Relaxed structures from a DFT study of the aqueous cleavage of the Ge-Ge bond of Ge(GeH3)(SiH3)(OH)-GeH3 (a cluster model of SiGe) by F⁻; 3 further explicit waters

They can include metastable forms and fragments. Learned potentials proposed many of the starting structures.

The reactants' complex (1 F, 3 Ge, 16 H, 4 O and 1 Si atoms, charge -1, singlet), relaxed in B3LYP-D4 in a continuum of water:
25
pbc="F F F"
O 0.104 1.415 0.604
Ge 1.117 -0.094 0.331
Si 2.371 -0.262 2.367
Ge 2.569 0.28 -1.607
Ge -0.378 -2.005 -0.006
F -1.831 1.624 -1.095
O -1.158 0.552 -3.355
O -3.488 0.244 0.327
O -1.823 0.858 2.537
H -0.608 1.512 -0.094
H 1.457 -0.412 3.529
H 3.265 -1.448 2.302
H 3.204 0.953 2.568
H 1.815 0.082 -2.939
H 3.138 1.714 -1.582
H 3.748 -0.717 -1.579
H -1.224 -2.276 1.255
H 0.465 -3.263 -0.307
H -1.329 -1.76 -1.193
H -0.234 0.282 -3.244
H -1.406 0.962 -2.479
H -2.866 0.759 -0.266
H -3.346 -0.684 0.088
H -2.501 0.586 1.88
H -1.061 1.096 1.96

The products' complex (1 F, 3 Ge, 16 H, 4 O and 1 Si atoms, charge -1, singlet), relaxed in B3LYP-D4 in a continuum of water:
25
pbc="F F F"
O -2.258 0.86 -1.045
Ge -0.428 0.588 -0.905
Si 0.665 1.824 0.827
Ge 0.593 -0.426 -2.875
Ge 2.741 -1.876 0.528
F -0.307 2.372 -1.943
O -0.723 -1.017 0.139
O -1.679 -0.794 2.603
O -3.285 1.253 1.513
H -2.373 1.666 -1.574
H 1.977 2.32 0.335
H -0.172 2.999 1.185
H 0.904 1.031 2.062
H -0.275 -0.138 -4.121
H 1.992 0.174 -3.131
H 0.749 -1.958 -2.745
H 2.083 -1.747 1.912
H 4.236 -2.208 0.704
H 2.603 -0.55 -0.237
H -1.292 -0.917 1.687
H -1.138 -1.72 -0.383
H 2.06 -3.001 -0.269
H -0.943 -0.468 3.142
H -2.965 1.15 0.586
H -2.765 0.582 2.006

An intermediate (1 F, 3 Ge, 16 H, 4 O and 1 Si atoms, charge -1, singlet), relaxed in B3LYP-D4 in a continuum of water:
25
pbc="F F F"
O -0.536 1.688 -0.966
Ge -1.482 0.149 -0.801
Si -2.913 0.447 1.108
Ge -0.166 -1.8 -1.488
Ge 0.038 -1.312 2.425
F -2.639 0.33 -2.215
O 1.62 1.294 -2.591
O 3.069 0.602 -0.365
O 1.147 1.711 1.265
H 0.202 1.593 -1.624
H -2.339 1.472 2.009
H -3.116 -0.839 1.812
H -4.226 0.929 0.598
H 1.195 -1.809 -0.778
H -0.953 -3.078 -1.152
H 0.032 -1.701 -3.013
H -0.608 -1.546 3.873
H -0.652 -2.594 1.767
H 1.412 -2.066 2.763
H 1.995 2.103 -2.971
H 2.228 1.049 -1.849
H 2.955 -0.357 -0.278
H 2.428 0.988 0.286
H 0.53 1.864 0.513
H 0.776 0.885 1.671

A reactant or product on its own (3 Ge, 10 H, 1 O and 1 Si atoms, singlet), relaxed in B3LYP-D4 in a continuum of water:
15
pbc="F F F"
O 1.794 0.904 -0.881
Ge 0.295 0.098 -0.149
Si 0.774 -2.224 -0.5
Ge 0.192 0.731 2.215
Ge -1.657 0.904 -1.389
H 1.744 1.869 -0.801
H 2.038 -2.598 0.186
H -0.338 -3.04 0.052
H 0.911 -2.511 -1.952
H 1.467 0.281 2.959
H 0.06 2.263 2.347
H -1.031 0.071 2.883
H -1.79 2.432 -1.224
H -2.94 0.237 -0.854
H -1.519 0.582 -2.892

A reactant or product on its own (1 F, 2 Ge, 7 H, 1 O and 1 Si atoms, singlet), relaxed in B3LYP-D4 in a continuum of water:
12
pbc="F F F"
O -1.946 0.904 -0.07
Ge -0.342 0.176 0.366
F -0.451 0.107 2.184
Si 1.281 1.9 -0.055
Ge -0.197 -2.16 -0.356
H -2.64 0.23 -0.157
H 2.557 1.507 0.588
H 0.782 3.173 0.52
H 1.465 2.03 -1.521
H 1.031 -2.802 0.309
H -1.485 -2.879 0.079
H -0.054 -2.187 -1.886
